Relaxed structures from a DFT study of MeOH adsorbed on amorphous SiO2 with 4.1 OH per nm²

They can include metastable forms and reference structures, such as a clean host or a free molecule. Learned potentials proposed many of the starting structures, and made any amorphous part.

A slab (CH16O61Si29), relaxed in r2SCAN+rVV10 with the first 34 atoms held:
107
Lattice="12.0481 0 0 -0.1842 12.0409 0 0 0 28" pbc="T T F"
H 6.495 8.504 5
H 1.397 2.37 5.221
H 5.891 4.253 5.189
H 11.44 11.547 5.236
O 0.269 11.591 5.618
O 0.771 2.226 5.933
O 8.161 3.645 6.092
H 10.633 4.226 6.212
Si 6.606 3.958 6.436
Si 6.571 8.685 6.449
Si 0.771 0.764 6.654
O 7.192 10.182 6.744
H 2.94 4.14 6.884
Si 9.444 3.98 7.027
O 5.941 2.668 7.147
O 7.549 7.546 7.092
O 5.076 8.57 7.086
O 2.237 0.405 7.21
O 6.488 5.182 7.481
O 9.145 0.083 7.704
O 11.695 0.874 7.784
O 9.067 5.368 7.81
O 3.884 10.753 7.875
O 9.703 2.679 7.951
Si 7.654 6.183 7.968
Si 7.948 10.878 8
Si 3.326 0.06 8.346
Si 10.2 1.178 8.301
Si 4.285 9.267 8.312
O 8.806 9.659 8.647
O 2.967 8.441 8.835
O 6.863 11.426 9.101
O 5.329 9.28 9.562
O 2.308 11.819 9.685
Si 3.011 4.287 8.332
O 2.998 5.883 8.466
O 4.471 1.164 8.661
Si 5.366 2.515 8.67
O 4.385 3.748 8.988
O 1.809 3.567 9.152
O 7.319 6.418 9.535
Si 2.848 7.02 9.571
O 6.527 2.617 9.813
O 10.355 1.099 9.901
Si 9.194 9.467 10.214
O 1.403 6.806 10.277
O 10.682 9.989 10.493
O 11.734 3.281 10.563
O 4.135 7.026 10.573
Si 1.303 3.31 10.675
O 8.997 7.955 10.714
Si 7.107 11.49 10.704
O 9.041 3.182 10.773
Si 10.453 2.369 10.909
Si 4.961 8.398 10.91
O 7.974 0.858 11.033
Si 7.611 2.43 11.01
Si 7.654 7.075 10.967
Si 2.007 0.278 11.141
O 8.178 10.358 11.105
O 1.949 1.911 11.231
O 0.329 11.781 11.37
O 6.406 7.993 11.492
O 1.719 4.585 11.617
Si 1.178 6.123 11.736
O 5.864 11.329 11.726
O 3.968 9.256 11.848
Si 11.435 10.557 11.802
O 7.939 6.037 12.164
O 11.714 6.147 12.326
O 0.246 9.306 12.347
O 2.755 11.617 12.273
O 10.709 1.814 12.397
O 7.139 2.743 12.526
O 1.972 7.16 12.72
O 10.37 11.197 12.878
Si 3.363 10.268 12.957
Si 10.288 0.672 13.442
Si 1.171 8.438 13.367
H 7.98 10.339 13.418
Si 5.947 11.271 13.379
Si 8.257 6.43 13.725
O 9.706 7.187 13.739
O 8.748 0.912 13.826
Si 11.195 6.579 13.832
O 7.122 10.245 13.849
Si 7.387 1.841 13.882
O 2.279 9.489 13.885
O 4.563 10.68 13.938
O 6.228 0.72 13.961
H 2.622 2.516 14.083
H 7.007 8.273 14.151
O 0.707 3.309 14.284
H 2.51 4.248 14.438
O 7.112 7.339 14.384
O 0.139 7.752 14.413
H 0.29 2.457 14.492
O 8.414 5.071 14.606
O 11.28 0.942 14.715
C 2.086 3.271 14.662
H 11.787 4.539 14.656
O 11.139 5.286 14.798
H 9.343 4.922 14.872
H 7.602 3.686 15.069
O 7.326 2.752 15.186
H 11.155 0.445 15.525
H 2.202 3.068 15.729

A slab (CH16O61Si29), relaxed in r2SCAN+rVV10 with the first 34 atoms held:
107
Lattice="12.0481 0 0 -0.1842 12.0409 0 0 0 28" pbc="T T F"
H 6.495 8.504 5
H 1.397 2.37 5.221
H 5.891 4.253 5.189
H 11.44 11.547 5.236
O 0.269 11.591 5.618
O 0.771 2.226 5.933
O 8.161 3.645 6.092
H 10.633 4.226 6.212
Si 6.606 3.958 6.436
Si 6.571 8.685 6.449
Si 0.771 0.764 6.654
O 7.192 10.182 6.744
H 2.94 4.14 6.884
Si 9.444 3.98 7.027
O 5.941 2.668 7.147
O 7.549 7.546 7.092
O 5.076 8.57 7.086
O 2.237 0.405 7.21
O 6.488 5.182 7.481
O 9.145 0.083 7.704
O 11.695 0.874 7.784
O 9.067 5.368 7.81
O 3.884 10.753 7.875
O 9.703 2.679 7.951
Si 7.654 6.183 7.968
Si 7.948 10.878 8
Si 3.326 0.06 8.346
Si 10.2 1.178 8.301
Si 4.285 9.267 8.312
O 8.806 9.659 8.647
O 2.967 8.441 8.835
O 6.863 11.426 9.101
O 5.329 9.28 9.562
O 2.308 11.819 9.685
Si 3.022 4.296 8.328
O 3.018 5.891 8.457
O 4.47 1.165 8.661
Si 5.369 2.513 8.669
O 4.389 3.747 8.989
O 1.813 3.59 9.15
O 7.319 6.416 9.536
Si 2.853 7.019 9.57
O 6.53 2.618 9.81
O 10.354 1.096 9.902
Si 9.196 9.47 10.215
O 1.408 6.775 10.272
O 11.728 3.283 10.537
O 10.682 9.988 10.505
O 4.133 7.029 10.579
Si 1.295 3.31 10.658
O 9 7.955 10.709
Si 7.11 11.49 10.706
O 9.043 3.183 10.769
Si 10.452 2.367 10.91
Si 4.962 8.402 10.911
O 7.97 0.861 11.037
Si 7.612 2.433 11.01
Si 7.655 7.08 10.965
Si 2.004 0.273 11.141
O 8.176 10.357 11.101
O 1.937 1.912 11.221
O 0.332 11.773 11.376
O 6.407 7.996 11.489
O 1.694 4.563 11.646
Si 1.178 6.117 11.742
O 5.866 11.328 11.727
O 3.969 9.261 11.847
Si 11.418 10.567 11.821
O 7.94 6.051 12.171
O 11.718 6.126 12.349
O 2.761 11.626 12.273
O 10.735 1.841 12.402
O 0.221 9.309 12.377
O 7.137 2.762 12.52
O 1.967 7.17 12.709
O 10.353 11.224 12.874
Si 3.371 10.276 12.957
Si 1.171 8.445 13.373
Si 5.958 11.284 13.38
Si 10.33 0.699 13.48
H 8.032 10.446 13.56
H 1.593 2.571 13.684
Si 8.246 6.469 13.728
O 9.714 7.189 13.745
O 8.776 0.972 13.825
Si 11.198 6.583 13.844
Si 7.402 1.863 13.878
O 2.287 9.491 13.882
O 7.134 10.267 13.864
O 4.573 10.688 13.936
O 6.246 0.735 13.952
H 7.043 8.351 14.132
O 7.119 7.412 14.363
O 0.162 7.731 14.428
O 8.357 5.121 14.634
C 1.865 2.794 14.711
H 2.581 3.616 14.729
O 11.302 0.793 14.758
O 11.093 5.301 14.833
H 11.768 4.599 14.914
H 9.274 4.952 14.917
H 11.606 1.663 15.06
H 7.551 3.718 15.061
H 2.298 1.904 15.169
O 7.299 2.779 15.179
O 0.641 3.165 15.386
H 0.832 3.27 16.324

A slab (CH16O61Si29), relaxed in r2SCAN+rVV10 with the first 34 atoms held:
107
Lattice="12.0481 0 0 -0.1842 12.0409 0 0 0 28" pbc="T T F"
H 6.495 8.504 5
H 1.397 2.37 5.221
H 5.891 4.253 5.189
H 11.44 11.547 5.236
O 0.269 11.591 5.618
O 0.771 2.226 5.933
O 8.161 3.645 6.092
H 10.633 4.226 6.212
Si 6.606 3.958 6.436
Si 6.571 8.685 6.449
Si 0.771 0.764 6.654
O 7.192 10.182 6.744
H 2.94 4.14 6.884
Si 9.444 3.98 7.027
O 5.941 2.668 7.147
O 7.549 7.546 7.092
O 5.076 8.57 7.086
O 2.237 0.405 7.21
O 6.488 5.182 7.481
O 9.145 0.083 7.704
O 11.695 0.874 7.784
O 9.067 5.368 7.81
O 3.884 10.753 7.875
O 9.703 2.679 7.951
Si 7.654 6.183 7.968
Si 7.948 10.878 8
Si 3.326 0.06 8.346
Si 10.2 1.178 8.301
Si 4.285 9.267 8.312
O 8.806 9.659 8.647
O 2.967 8.441 8.835
O 6.863 11.426 9.101
O 5.329 9.28 9.562
O 2.308 11.819 9.685
Si 3.025 4.295 8.327
O 3.013 5.889 8.461
O 4.469 1.166 8.662
Si 5.371 2.513 8.67
O 4.39 3.747 8.99
O 1.815 3.58 9.145
O 7.319 6.415 9.535
Si 2.852 7.02 9.573
O 6.538 2.621 9.805
O 10.36 1.095 9.903
Si 9.198 9.465 10.212
O 1.408 6.776 10.276
O 10.689 9.98 10.486
O 11.732 3.281 10.552
O 4.134 7.029 10.578
Si 1.301 3.309 10.653
O 9.002 7.952 10.707
Si 7.112 11.487 10.706
O 9.05 3.174 10.793
Si 10.458 2.358 10.919
Si 4.963 8.401 10.912
O 7.976 0.858 11.027
Si 7.612 2.429 11.012
Si 7.656 7.077 10.967
Si 2.006 0.271 11.143
O 8.181 10.354 11.099
O 1.931 1.913 11.235
O 0.331 11.773 11.372
O 6.409 7.995 11.488
O 1.694 4.563 11.641
Si 1.176 6.12 11.746
O 5.871 11.327 11.73
O 3.969 9.262 11.844
Si 11.424 10.556 11.804
O 7.942 6.044 12.168
O 11.716 6.126 12.35
O 2.763 11.626 12.274
O 10.77 1.828 12.415
O 0.236 9.305 12.354
O 7.12 2.752 12.516
O 1.967 7.166 12.715
O 10.343 11.203 12.847
Si 3.372 10.274 12.959
Si 1.172 8.447 13.372
Si 5.962 11.277 13.384
Si 10.321 0.666 13.473
H 0.387 2.869 13.494
H 8.028 10.415 13.54
Si 8.249 6.458 13.728
O 9.707 7.199 13.741
O 8.769 0.961 13.788
Si 11.193 6.593 13.846
Si 7.397 1.856 13.875
H 2.6 3.555 13.928
O 2.285 9.494 13.88
O 7.134 10.254 13.863
O 4.575 10.682 13.936
O 6.246 0.726 13.959
H 7.036 8.328 14.151
O 0.599 3.153 14.394
O 7.11 7.386 14.364
O 0.149 7.752 14.42
H 2.27 1.907 14.533
C 2.01 2.962 14.628
O 8.383 5.104 14.621
H 11.758 4.572 14.731
O 11.274 0.735 14.767
O 11.117 5.311 14.832
H 9.298 4.958 14.924
H 11.642 1.598 15.004
H 7.578 3.706 15.064
O 7.318 2.769 15.176
H 2.202 3.293 15.645

A slab (CH16O61Si29), relaxed in r2SCAN+rVV10 with the first 34 atoms held:
107
Lattice="12.0481 0 0 -0.1842 12.0409 0 0 0 28" pbc="T T F"
H 6.495 8.504 5
H 1.397 2.37 5.221
H 5.891 4.253 5.189
H 11.44 11.547 5.236
O 0.269 11.591 5.618
O 0.771 2.226 5.933
O 8.161 3.645 6.092
H 10.633 4.226 6.212
Si 6.606 3.958 6.436
Si 6.571 8.685 6.449
Si 0.771 0.764 6.654
O 7.192 10.182 6.744
H 2.94 4.14 6.884
Si 9.444 3.98 7.027
O 5.941 2.668 7.147
O 7.549 7.546 7.092
O 5.076 8.57 7.086
O 2.237 0.405 7.21
O 6.488 5.182 7.481
O 9.145 0.083 7.704
O 11.695 0.874 7.784
O 9.067 5.368 7.81
O 3.884 10.753 7.875
O 9.703 2.679 7.951
Si 7.654 6.183 7.968
Si 7.948 10.878 8
Si 3.326 0.06 8.346
Si 10.2 1.178 8.301
Si 4.285 9.267 8.312
O 8.806 9.659 8.647
O 2.967 8.441 8.835
O 6.863 11.426 9.101
O 5.329 9.28 9.562
O 2.308 11.819 9.685
Si 3.022 4.296 8.328
O 3.018 5.891 8.457
O 4.47 1.165 8.661
Si 5.369 2.513 8.67
O 4.389 3.747 8.989
O 1.813 3.59 9.151
O 7.319 6.416 9.536
Si 2.853 7.019 9.571
O 6.53 2.618 9.81
O 10.354 1.096 9.902
Si 9.196 9.47 10.215
O 1.408 6.775 10.273
O 11.728 3.282 10.538
O 10.683 9.988 10.505
O 4.133 7.029 10.578
Si 1.295 3.31 10.659
O 9.001 7.955 10.709
Si 7.11 11.49 10.706
O 9.043 3.183 10.769
Si 10.452 2.367 10.911
Si 4.962 8.402 10.911
O 7.97 0.861 11.037
Si 7.612 2.433 11.01
Si 7.655 7.08 10.965
Si 2.004 0.273 11.141
O 8.176 10.357 11.101
O 1.937 1.912 11.221
O 0.332 11.773 11.377
O 6.407 7.996 11.489
O 1.694 4.563 11.647
Si 1.179 6.117 11.743
O 5.866 11.328 11.728
O 3.969 9.261 11.847
Si 11.418 10.567 11.821
O 7.941 6.051 12.171
O 2.761 11.626 12.273
O 10.734 1.84 12.402
O 11.719 6.126 12.35
O 0.221 9.308 12.377
O 7.138 2.762 12.52
O 1.967 7.17 12.71
O 10.352 11.223 12.874
Si 3.371 10.276 12.957
Si 1.171 8.445 13.374
Si 5.958 11.285 13.38
Si 10.33 0.698 13.48
H 8.032 10.446 13.56
H 1.613 2.578 13.694
Si 8.246 6.469 13.728
O 9.714 7.189 13.746
O 8.776 0.97 13.826
Si 11.198 6.583 13.845
Si 7.402 1.862 13.878
O 2.287 9.491 13.882
O 7.134 10.267 13.864
O 4.573 10.688 13.936
O 6.246 0.735 13.952
H 7.043 8.351 14.132
O 7.119 7.412 14.363
O 0.163 7.731 14.429
O 8.358 5.121 14.635
C 1.872 2.786 14.728
O 11.302 0.791 14.758
H 2.596 3.602 14.765
O 11.094 5.302 14.835
H 11.77 4.6 14.915
H 9.274 4.953 14.918
H 11.608 1.662 15.059
H 7.552 3.717 15.061
H 2.289 1.888 15.183
O 7.3 2.779 15.179
O 0.642 3.163 15.389
H 0.822 3.266 16.329
